Relaxed surfaces of Ni4Sc3Al (R-3m)

Miller indices refer to the conventional cell with roughly a = 4.4 Å, c = 21.3 Å. A slab's termination, or an adsorbate's site, needn't be the most stable one. Unless it was free, the lattice is the bulk crystal's, which may come from another functional.

A (1 2 -3 11) slab (9 Al, 36 Ni and 27 Sc atoms), relaxed in r2SCAN with the first 26 atoms held:
72
Lattice="9.7421 0 0 4.8429 10.4235 0 0 0 25.0412" pbc="T T F"
Ni 5.803 0.02 10.703
Sc 7.805 1.805 10.894
Ni 9.807 3.591 11.084
Sc 11.76 5.399 11.234
Ni 3.912 7.235 11.337
Al 5.84 9.055 11.468
Ni 2.925 0.452 11.598
Sc 4.819 2.287 11.701
Ni 6.771 4.096 11.851
Sc 8.773 5.882 12.042
Ni 10.776 7.667 12.232
Sc 12.728 9.476 12.382
Ni 9.779 0.888 12.485
Al 1.965 2.708 12.616
Ni 3.893 4.528 12.746
Sc 5.787 6.364 12.849
Ni 7.74 8.172 12.999
Sc 9.742 9.958 13.19
Ni 6.902 1.32 13.38
Sc 8.854 3.128 13.53
Ni 10.748 4.964 13.633
Al 12.676 6.784 13.764
Ni 4.862 8.604 13.894
Sc 1.913 0.016 13.997
Ni 3.865 1.825 14.147
Sc 5.868 3.611 14.338
Sc 0.396 0.241 7.413
Sc 4.144 3.63 7.803
Ni 2.1 1.945 8.027
Sc 6.753 0.609 8.264
Ni 5.849 5.629 8.29
Al 7.761 7.275 8.262
Sc 10.782 4.237 8.446
Ni 9.457 9.142 8.445
Ni 8.961 2.129 8.611
Sc 4.913 7.741 8.917
Ni 3.172 5.732 8.99
Ni 6.819 9.575 9.099
Al 3.912 0.906 9.238
Sc 7.747 4.485 9.301
Ni 5.799 2.695 9.428
Sc 11.619 8.091 9.544
Ni 9.65 6.337 9.664
Ni 13.682 10.01 9.726
Ni 3.01 3.23 10.125
Sc 1.07 1.386 10.162
Al 4.919 4.963 10.429
Ni 6.763 6.792 10.514
Sc 8.71 8.629 10.635
Ni 7.761 5.401 14.63
Sc 9.762 7.218 14.561
Ni 11.824 8.981 14.734
Al 8.753 0.471 14.776
Ni 10.696 2.213 15.134
Sc 2.891 4.106 15.167
Ni 4.986 5.87 15.259
Ni 8.869 9.521 15.557
Sc 6.88 7.801 15.66
Ni 7.841 2.79 15.81
Sc 5.976 0.898 15.943
Al 9.724 4.511 15.996
Ni 11.493 6.322 16.013
Ni 5.501 10.045 16.244
Ni 4.759 3.143 16.535
Sc 3.827 7.806 16.452
Sc 2.86 1.144 16.735
Ni 8.993 6.706 16.767
Al 10.716 8.55 16.947
Ni 12.755 10.031 16.874
Sc 6.852 4.879 16.985
Ni 1.793 3.421 17.25
Sc 9.472 1.771 17.383

A (02-27) slab (14 Al, 56 Ni and 42 Sc atoms), relaxed in r2SCAN:
112
Lattice="4.3442 0 0 0 33.4995 0 0 0 26.1143" pbc="T T F"
Sc 0 0.207 7.443
Sc 2.172 27.307 7.907
Sc 0 10.498 8.021
Ni 2.172 21.604 8.029
Ni 0 4.749 8.061
Ni 2.172 32.301 8.184
Ni 0 15.096 8.449
Sc 0 30.62 8.445
Al 2.172 3.731 8.488
Al 0 20.552 8.487
Sc 2.172 13.741 8.602
Ni 0 25.916 8.607
Ni 2.172 9.112 8.712
Sc 2.172 24.2 8.691
Sc 0 7.393 8.773
Ni 0 2.337 8.986
Ni 2.172 19.259 9.07
Sc 0 17.646 9.286
Ni 2.172 29.284 9.393
Sc 2.172 0.996 9.534
Ni 0 12.48 9.49
Ni 0 22.838 9.506
Ni 2.172 6.001 9.57
Al 0 27.95 9.927
Ni 0 33.031 9.899
Ni 2.172 16.213 9.99
Al 2.172 11.131 10.056
Sc 0 4.556 10.346
Sc 2.172 21.351 10.311
Ni 2.172 26.533 10.294
Ni 0 9.721 10.415
Sc 2.172 31.557 10.574
Sc 0 14.77 10.723
Ni 0 19.71 10.878
Ni 2.172 3.097 11.004
Sc 0 25.14 10.961
Sc 2.172 8.331 11.056
Ni 0 30.109 11.154
Ni 2.172 13.289 11.289
Al 2.172 18.445 11.399
Al 0 1.738 11.493
Ni 2.172 23.788 11.479
Ni 0 6.968 11.574
Ni 0 17.132 11.913
Sc 2.172 28.625 11.871
Sc 0 11.835 11.993
Ni 2.172 0.379 12.078
Sc 0 22.189 12.179
Sc 2.172 5.44 12.275
Ni 0 27.223 12.501
Ni 2.172 10.444 12.598
Sc 0 32.476 12.603
Sc 2.172 15.777 12.682
Ni 2.172 20.631 12.827
Ni 0 3.902 12.92
Al 2.172 25.888 13.009
Al 0 9.085 13.105
Ni 2.172 31.071 13.195
Ni 0 14.342 13.287
Sc 0 19.197 13.432
Sc 2.172 2.497 13.511
Ni 0 24.529 13.516
Ni 2.172 7.75 13.613
Sc 0 29.533 13.839
Sc 2.172 12.784 13.935
Ni 0 1.095 14.037
Sc 2.172 23.138 14.121
Sc 0 6.348 14.244
Ni 2.172 17.842 14.201
Ni 2.172 28.006 14.541
Ni 0 11.186 14.635
Al 2.172 33.235 14.621
Al 0 16.528 14.716
Ni 0 21.684 14.825
Ni 2.172 4.865 14.96
Sc 0 26.643 15.058
Ni 0 31.877 15.11
Sc 2.172 9.833 15.154
Ni 2.172 15.263 15.236
Sc 2.172 20.203 15.392
Sc 0 3.416 15.54
Ni 2.172 25.253 15.699
Ni 0 8.44 15.82
Sc 0 13.622 15.803
Sc 2.172 30.417 15.768
Ni 0 18.76 16.124
Al 0 23.842 16.059
Ni 2.172 1.942 16.215
Al 2.172 7.024 16.187
Ni 0 28.972 16.544
Sc 0 0.478 16.581
Ni 2.172 12.136 16.609
Ni 2.172 22.493 16.624
Ni 0 5.689 16.721
Sc 2.172 17.327 16.829
Ni 0 15.714 17.045
Ni 2.172 32.636 17.129
Sc 2.172 27.581 17.341
Sc 0 10.773 17.423
Ni 0 25.861 17.403
Ni 2.172 9.057 17.508
Sc 0 21.233 17.512
Al 2.172 14.421 17.627
Al 0 31.242 17.626
Sc 2.172 4.353 17.669
Ni 2.172 19.877 17.666
Ni 0 2.673 17.93
Ni 0 13.369 18.085
Sc 2.172 24.476 18.093
Ni 2.172 30.224 18.053
Sc 0 7.667 18.208
Sc 2.172 1.267 18.672

A (0 1 -1 11) slab (12 Al, 48 Ni and 36 Sc atoms), relaxed in r2SCAN:
96
Lattice="8.6883 0 0 2.1721 15.5295 0 0 0 25.2676" pbc="T T F"
Sc 8.694 0.056 7.566
Sc 8.69 3.234 7.802
Sc 4.344 2.941 7.88
Ni 1.938 1.752 8.083
Ni 6.756 1.755 8.073
Ni 2.2 4.583 8.396
Ni 6.489 4.586 8.398
Al 4.343 5.975 8.484
Al 8.689 6.04 8.524
Sc 4.352 9.043 8.544
Sc 8.68 9.062 8.555
Ni 2.185 7.323 8.683
Ni 6.503 7.317 8.685
Sc 4.286 12.261 8.992
Sc 8.745 12.264 8.998
Ni 2.172 10.646 9.128
Ni 6.514 10.737 9.137
Ni 2.169 13.922 9.558
Sc 8.539 15.333 9.645
Ni 6.51 13.626 9.698
Sc 4.482 15.331 9.665
Ni 8.685 1.24 9.846
Ni 4.343 1.41 9.971
Al 2.16 2.775 10.188
Al 6.527 2.778 10.181
Ni 4.342 4.119 10.207
Ni 8.689 4.125 10.268
Sc 2.18 5.718 10.518
Sc 6.509 5.719 10.524
Ni 4.349 7.343 10.619
Ni 8.682 7.364 10.623
Sc 2.18 8.851 10.811
Sc 6.509 8.868 10.801
Ni 4.329 10.463 11
Ni 8.704 10.467 10.994
Sc 6.508 11.94 11.426
Sc 2.18 11.983 11.377
Ni 8.702 13.447 11.483
Ni 4.332 13.454 11.497
Al 6.509 14.936 11.844
Al 2.179 14.958 11.788
Ni 2.187 0.868 11.996
Ni 6.502 0.885 11.959
Sc 8.688 2.34 12.209
Sc 4.345 2.375 12.241
Ni 2.153 3.884 12.43
Ni 6.536 3.871 12.438
Sc 4.344 5.506 12.642
Sc 8.688 5.502 12.626
Ni 2.191 7.124 12.837
Ni 6.496 7.136 12.83
Sc 8.688 8.632 13.027
Sc 4.344 8.667 13.058
Ni 2.157 10.14 13.272
Ni 6.531 10.123 13.308
Al 8.696 11.602 13.423
Al 4.337 11.579 13.479
Ni 2.184 13.083 13.77
Ni 6.503 13.09 13.785
Sc 8.697 14.597 13.841
Sc 4.336 14.554 13.89
Ni 4.328 0.541 14.274
Ni 8.704 0.545 14.267
Sc 6.524 2.14 14.467
Sc 2.165 2.157 14.456
Ni 4.35 3.643 14.645
Ni 8.683 3.665 14.648
Sc 2.165 5.29 14.75
Sc 6.524 5.289 14.744
Ni 4.343 6.883 15
Ni 8.69 6.889 15.06
Al 2.184 8.233 15.08
Al 6.505 8.23 15.087
Ni 8.689 9.598 15.297
Ni 4.348 9.768 15.421
Sc 2.035 11.207 15.603
Sc 6.666 11.205 15.623
Ni 8.695 12.911 15.57
Ni 4.347 12.615 15.71
Ni 6.518 0.271 16.13
Ni 2.172 0.362 16.14
Sc 2.231 14.276 16.276
Sc 6.459 14.273 16.27
Ni 2.159 3.685 16.584
Ni 6.53 3.691 16.583
Sc 4.353 1.946 16.713
Sc 8.681 1.965 16.724
Al 4.344 4.967 16.744
Al 8.689 5.032 16.784
Ni 2.145 6.425 16.871
Ni 6.543 6.421 16.869
Ni 2.406 9.256 17.185
Ni 6.277 9.253 17.195
Sc 8.688 8.067 17.387
Sc 4.343 7.774 17.465
Sc 4.339 10.952 17.701

A (31-42) slab (10 Al, 40 Ni and 30 Sc atoms), relaxed in r2SCAN with the first 30 atoms held:
80
Lattice="7.5607 0 0 2.5686 14.8463 0 0 0 25.3027" pbc="T T F"
Ni 6.229 1.459 10.842
Ni 7.609 8.914 10.832
Al 3.78 0.636 11.094
Sc 5.065 8.059 11.094
Ni 3.901 14.659 11.345
Ni 2.521 7.203 11.355
Sc 7.664 6.391 11.604
Sc 8.778 13.756 11.622
Ni 4.981 5.488 11.88
Ni 6.361 12.944 11.87
Al 2.532 4.665 12.132
Sc 3.817 12.088 12.132
Ni 7.645 3.842 12.384
Ni 8.833 11.233 12.394
Sc 6.416 10.42 12.643
Sc 4.961 2.939 12.66
Ni 2.544 2.127 12.909
Ni 3.733 9.518 12.919
Sc 7.561 1.271 13.171
Al 8.845 8.694 13.171
Ni 5.017 0.416 13.432
Ni 6.397 7.871 13.422
Sc 3.713 6.969 13.699
Sc 5.168 14.449 13.681
Ni 1.296 6.156 13.947
Ni 2.485 13.547 13.957
Sc 6.313 5.301 14.209
Al 7.597 12.724 14.209
Ni 3.769 4.445 14.471
Ni 5.149 11.9 14.461
Sc 7.58 5.084 7.558
Ni 5.031 4.006 8
Sc 3.719 10.892 7.951
Ni 6.405 11.469 8.068
Al 2.515 3.338 8.184
Sc 4.895 1.588 8.442
Ni 7.631 2.644 8.419
Sc 6.365 8.998 8.418
Ni 8.831 9.957 8.578
Ni 3.658 8.497 8.918
Sc 2.584 14.802 8.899
Ni 2.439 0.99 9.052
Al 1.309 7.507 9.115
Sc 3.762 5.798 9.324
Ni 6.49 6.54 9.332
Sc 5.231 13.207 9.489
Ni 7.691 13.956 9.452
Ni 1.295 4.957 9.749
Ni 2.502 12.286 9.78
Sc 6.27 4.003 10.096
Al 7.63 11.441 10.122
Ni 5.12 10.59 10.174
Ni 3.756 3.203 10.367
Sc 1.286 2.386 10.638
Sc 2.49 9.765 10.658
Sc 1.326 3.594 14.644
Sc 2.531 10.973 14.665
Ni 7.621 10.157 14.936
Ni 6.258 2.769 15.129
Al 3.747 1.918 15.181
Sc 5.107 9.356 15.206
Ni 1.315 1.074 15.523
Ni 2.522 8.402 15.554
Sc 6.146 0.152 15.813
Ni 6.255 14.249 15.85
Ni 4.887 6.819 15.97
Sc 7.616 7.562 15.979
Al 2.508 5.852 16.188
Ni 8.939 12.37 16.251
Ni 7.72 4.862 16.385
Sc 3.802 13.404 16.404
Ni 2.546 3.402 16.725
Sc 5.012 4.362 16.884
Ni 3.746 10.715 16.883
Sc 6.482 11.771 16.861
Al 8.863 10.021 17.119
Ni 4.972 1.89 17.234
Ni 6.346 9.353 17.303
Sc 7.658 2.468 17.352
Sc 3.797 8.276 17.744

A (21-34) slab (8 Al, 32 Ni and 24 Sc atoms), relaxed in r2SCAN:
64
Lattice="7.5607 0 0 2.496 11.2193 0 0 0 25.9348" pbc="T T F"
Ni 2.304 9.256 7.711
Ni 3.715 6.695 7.814
Sc 8.673 7.143 8.089
Sc 7.291 10.047 8.144
Sc 2.641 4.371 8.152
Al 3.588 1.578 8.438
Ni 1.346 2.258 9.082
Ni 7.574 5.046 9.079
Ni 6.308 7.797 9.067
Ni 5.079 10.719 9.143
Sc 0.024 0.007 9.349
Sc 6.194 2.844 9.341
Sc 3.835 8.397 9.525
Al 5.086 5.638 9.593
Ni 2.568 6.095 10.124
Ni 8.689 8.991 10.069
Ni 5.036 0.525 10.167
Ni 3.834 3.384 10.236
Sc 1.249 3.912 10.935
Al 6.273 9.521 10.944
Sc 2.558 1.1 11.035
Sc 7.476 6.728 10.987
Ni 7.401 1.68 11.486
Ni 6.222 4.38 11.515
Ni 3.773 10.082 11.601
Ni 5.044 7.325 11.674
Al 5.048 2.235 12.232
Sc 2.518 7.836 12.237
Sc 8.746 10.648 12.215
Sc 3.865 5.051 12.284
Ni 7.46 8.454 12.947
Ni 2.59 2.825 12.966
Ni 8.715 5.594 12.969
Ni 6.34 11.184 12.987
Sc 1.226 0.583 13.698
Sc 7.44 3.367 13.651
Al 6.256 6.183 13.703
Sc 5.055 8.989 13.719
Ni 6.261 1.093 14.261
Ni 2.467 9.556 14.333
Ni 5.083 4.038 14.42
Ni 3.904 6.738 14.449
Sc 3.828 1.69 14.948
Sc 8.746 7.319 14.9
Sc 2.495 4.506 15
Al 7.528 10.117 14.99
Ni 7.47 5.035 15.699
Ni 1.176 2.324 15.811
Ni 6.269 7.893 15.767
Ni 5.112 10.647 15.866
Al 6.219 2.781 16.342
Sc 7.47 0.021 16.41
Sc 5.11 5.574 16.594
Sc 3.72 8.411 16.586
Ni 8.722 8.919 16.791
Ni 4.997 0.622 16.868
Ni 3.731 3.373 16.856
Ni 2.399 6.161 16.852
Al 7.716 6.84 17.496
Sc 2.632 1.275 17.845
Sc 1.103 4.048 17.783
Sc 6.51 9.591 17.79
Ni 7.59 1.723 18.121
Ni 3.936 10.382 18.224

A (10-10) slab (9 Al, 36 Ni and 27 Sc atoms), relaxed in r2SCAN:
72
Lattice="4.3442 0 0 0 21.3977 0 0 0 24.9324" pbc="T T F"
Sc 0 5.117 7.438
Sc 0 21.262 7.362
Sc 0 16.053 7.452
Ni 0 13.264 7.712
Ni 0 2.552 7.755
Ni 0 8.194 7.769
Al 0 10.669 7.752
Ni 0 18.664 7.835
Sc 2.172 1.871 8.635
Sc 2.172 7.203 8.59
Sc 2.172 12.427 8.606
Ni 2.172 15.243 8.725
Al 2.172 17.827 8.724
Ni 2.172 20.387 8.652
Ni 2.172 4.498 8.78
Ni 2.172 9.882 8.867
Ni 0 0.83 9.808
Ni 0 6.169 9.823
Ni 0 16.863 9.869
Al 0 3.566 9.967
Sc 0 14.213 9.978
Sc 0 19.506 10.024
Sc 0 8.97 10.069
Ni 0 11.566 10.088
Ni 2.172 2.716 11.169
Sc 2.172 5.301 11.173
Ni 2.172 8.045 11.245
Ni 2.172 13.244 11.237
Sc 2.172 16.101 11.205
Sc 2.172 21.383 11.154
Al 2.172 10.707 11.26
Ni 2.172 18.66 11.293
Sc 0 1.838 12.377
Ni 0 4.413 12.38
Sc 0 7.133 12.466
Ni 0 15.218 12.458
Al 0 17.831 12.466
Ni 0 20.445 12.474
Ni 0 9.852 12.552
Sc 0 12.427 12.556
Ni 2.172 17.003 13.639
Ni 2.172 1.021 13.695
Al 2.172 3.558 13.673
Ni 2.172 6.221 13.687
Sc 2.172 19.562 13.728
Sc 2.172 8.964 13.76
Ni 2.172 11.55 13.763
Sc 2.172 14.279 13.778
Ni 0 2.699 14.844
Sc 0 5.295 14.864
Sc 0 16.157 14.908
Sc 0 0.052 14.955
Al 0 10.699 14.965
Ni 0 8.097 15.109
Ni 0 13.435 15.124
Ni 0 18.799 15.064
Ni 2.172 4.383 16.066
Ni 2.172 9.767 16.152
Al 2.172 17.836 16.208
Ni 2.172 20.42 16.207
Sc 2.172 1.839 16.327
Sc 2.172 7.062 16.343
Sc 2.172 12.394 16.297
Ni 2.172 15.276 16.281
Ni 0 16.999 17.098
Ni 0 1.001 17.221
Al 0 3.596 17.181
Ni 0 6.072 17.163
Ni 0 11.714 17.178
Sc 0 9.148 17.495
Sc 0 19.61 17.48
Sc 0 14.401 17.57

A (13-44) slab (10 Al, 40 Ni and 30 Sc atoms), relaxed in r2SCAN with the first 28 atoms held:
80
Lattice="8.7199 0 0 -0.0629 13.0534 0 0 0 25.1498" pbc="T T F"
Sc 2.164 0.733 11.039
Al 6.524 0.733 11.039
Sc 0.027 7.211 11.021
Sc 4.239 7.309 11.056
Ni 4.401 2.141 11.536
Ni 2.143 8.699 11.547
Ni 8.678 2.196 11.555
Ni 6.42 8.754 11.566
Sc 6.582 3.586 12.045
Sc 2.074 3.684 12.08
Al 4.297 10.162 12.063
Sc 8.657 10.162 12.063
Ni -0.021 5.074 12.571
Ni 4.256 5.129 12.59
Ni 2.174 11.57 12.56
Ni 6.451 11.625 12.579
Sc 8.63 0.06 13.104
Al 2.133 6.537 13.087
Sc 6.493 6.537 13.087
Sc 4.355 13.015 13.07
Ni 6.534 1.449 13.595
Ni 2.091 1.505 13.614
Ni 0.01 7.945 13.584
Ni 4.287 8 13.603
Sc 4.328 2.912 14.111
Al 8.688 2.912 14.111
Sc 2.191 9.39 14.094
Sc 6.403 9.488 14.128
Ni 6.21 10.492 7.797
Ni 2.302 10.126 7.881
Sc -0.051 11.46 7.904
Sc 6.634 4.893 8.044
Sc 2.043 5.057 8.048
Al 4.186 11.672 8.168
Ni -0.01 6.428 8.715
Ni 4.26 6.493 8.691
Sc 6.493 8.017 8.747
Ni 2.082 12.922 8.658
Ni 6.437 12.918 8.685
Sc 4.408 1.463 8.845
Sc 8.632 1.551 8.899
Al 2.133 7.932 9.006
Ni 0.029 9.314 9.396
Ni 4.279 9.348 9.39
Ni 6.548 2.88 9.634
Ni 2.101 2.952 9.613
Sc 4.34 4.338 10.01
Al 8.688 4.344 10.086
Sc 2.172 10.826 10.08
Sc 6.401 10.884 10.096
Ni 6.549 5.82 10.421
Ni 8.604 12.425 10.409
Ni 2.121 5.772 10.463
Ni 4.323 12.426 10.562
Ni 2.107 4.273 14.588
Ni 6.546 4.274 14.741
Ni 4.309 10.927 14.686
Ni 8.6 10.879 14.729
Sc 0.029 5.815 15.054
Sc 4.258 5.873 15.07
Sc 2.09 12.361 15.139
Al 6.462 12.355 15.064
Ni 4.391 0.693 15.537
Ni 8.664 0.765 15.516
Ni 2.151 7.351 15.76
Ni 6.401 7.385 15.753
Al 4.297 8.767 16.144
Sc 6.581 2.094 16.25
Sc 2.085 2.183 16.305
Sc 8.656 8.682 16.403
Ni 6.44 10.271 16.434
Ni -0.008 3.781 16.465
Ni 4.348 3.777 16.492
Ni 2.17 10.206 16.459
Al 2.244 5.027 16.982
Sc 4.386 11.642 17.102
Sc 8.516 11.806 17.106
Sc 6.481 5.239 17.246
Ni 4.128 6.573 17.269
Ni 0.22 6.207 17.353

A (01-15) slab (4 Al, 16 Ni and 12 Sc atoms), relaxed in r2SCAN with the first 12 atoms held:
32
Lattice="4.3442 0 0 2.1721 9.4968 0 0 0 25.8038" pbc="T T F"
Ni 2.172 8.599 11.011
Sc 4.344 7.153 11.409
Ni 2.172 5.647 11.755
Sc 4.344 4.09 12.056
Ni 2.172 2.533 12.357
Sc 4.344 1.027 12.703
Ni 4.344 9.077 13.101
Al 2.172 7.596 13.469
Ni 4.344 6.115 13.837
Sc 2.172 4.669 14.235
Ni 4.344 3.163 14.581
Sc 2.172 1.606 14.882
Ni 2.174 4.188 7.798
Al 4.346 3.099 8.067
Sc 4.346 0.156 8.484
Ni 2.175 1.695 8.46
Sc 2.173 6.567 9.033
Ni 4.346 8.233 9.146
Ni 4.345 5.14 9.503
Sc 2.173 3.57 10.013
Ni 4.344 1.936 10.311
Al 2.172 0.59 10.686
Ni 4.344 0.066 15.306
Sc 4.344 8.036 15.536
Ni 2.171 6.579 16.014
Al 4.344 5.067 16.215
Ni 2.173 3.611 16.526
Ni 2.172 0.547 17.159
Sc 4.345 2.199 17.163
Ni 4.344 6.915 17.763
Sc 2.171 8.547 17.879
Sc 2.172 5.409 18.256

A (2 1 -3 10) slab (9 Al, 36 Ni and 27 Sc atoms), relaxed in r2SCAN:
72
Lattice="8.7199 0 0 -2.1642 11.288 0 0 0 25.4586" pbc="T T F"
Sc 4.032 0.375 7.598
Sc 6.851 2.397 8.042
Ni 0.469 7.612 7.953
Ni 4.135 7.612 8.066
Al 2.172 2.814 8.226
Ni 6.306 9.577 8.434
Sc 4.265 4.882 8.461
Sc 0.288 5.081 8.457
Ni 2.354 9.349 8.475
Sc 6.611 7.109 8.906
Ni 6.128 0.202 8.996
Ni 2.195 0.61 9.159
Ni 4.446 2.348 9.265
Al 2.24 7.062 9.433
Ni 0.126 2.669 9.535
Sc 0.061 9.28 9.654
Ni 6.545 4.448 9.793
Sc 4.351 9.099 9.972
Sc 8.626 0.084 10.15
Ni 2.284 4.63 10.109
Ni 4.408 6.446 10.464
Al 2.095 11.251 10.518
Ni 0.064 6.721 10.559
Sc 6.43 2.039 10.99
Sc 2.299 2.142 11.07
Ni 6.615 8.753 11.196
Ni 2.187 8.841 11.388
Sc 0.006 4.244 11.479
Al 4.413 4.156 11.466
Ni -0.044 10.883 11.802
Ni 4.227 10.86 11.906
Sc 6.497 6.245 12.001
Sc 2.324 6.278 12.207
Ni -0.065 1.627 12.386
Ni 4.409 1.679 12.538
Sc 0 8.359 12.729
Al 4.36 8.359 12.729
Ni 6.475 3.752 12.921
Ni 2.229 3.803 13.073
Sc 6.396 10.441 13.252
Sc 2.223 10.473 13.457
Ni 4.493 5.859 13.552
Ni 0.044 5.835 13.657
Sc 2.158 1.186 13.98
Al 6.471 1.275 13.992
Ni 6.533 7.878 14.071
Ni 2.105 7.965 14.262
Sc -0.134 3.288 14.389
Sc 4.454 3.392 14.468
Al 6.625 5.467 14.941
Ni -0.064 9.997 14.899
Ni 4.312 10.273 14.995
Ni -0.12 0.801 15.349
Sc 2.259 5.346 15.309
Sc 4.369 7.619 15.486
Ni 4.339 0.982 15.665
Sc -0.061 7.438 15.804
Ni 2.038 2.761 15.923
Al 6.479 9.656 16.025
Ni 6.438 3.082 16.194
Ni -0.031 4.82 16.299
Ni 4.756 5.229 16.462
Sc 2.109 9.61 16.553
Sc 1.876 0.35 17.002
Sc 6.619 0.549 16.998
Ni 2.414 7.141 17.025
Ni 6.366 7.369 16.983
Al -0.007 2.617 17.233
Sc 4.033 3.033 17.417
Ni 4.584 9.107 17.392
Ni -0.469 9.106 17.506
Sc 6.852 5.055 17.861
